Relaxed structures: Au5Zn8 with Cu on 4 of 10 Au sites

The cell and atoms relaxed within their starting symmetry. The learned potential PET-MAD chose the sites of any additives.

The crystal (Au6Cu4Zn16), relaxed in r2SCAN:
{"group": "R3m", "cell": {"a": 12.815, "c": 7.858}, "sites": [["Au", "9b", 0.2108, 0.4216, 0.7792], ["Au", "9b", 0.2159, 0.4317, 0.3951], ["Cu", "3a", 0, 0, 0.6854], ["Cu", "9b", 0.1075, 0.5537, 0.8989], ["Zn", "3a", 0, 0, 0.1422], ["Zn", "9b", 0.0867, 0.1735, 0.9101], ["Zn", "9b", 0.1003, 0.5502, 0.2504], ["Zn", "9b", 0.1399, 0.07, 0.4188], ["Zn", "18c", 0.0416, 0.3459, 0.0359]]}
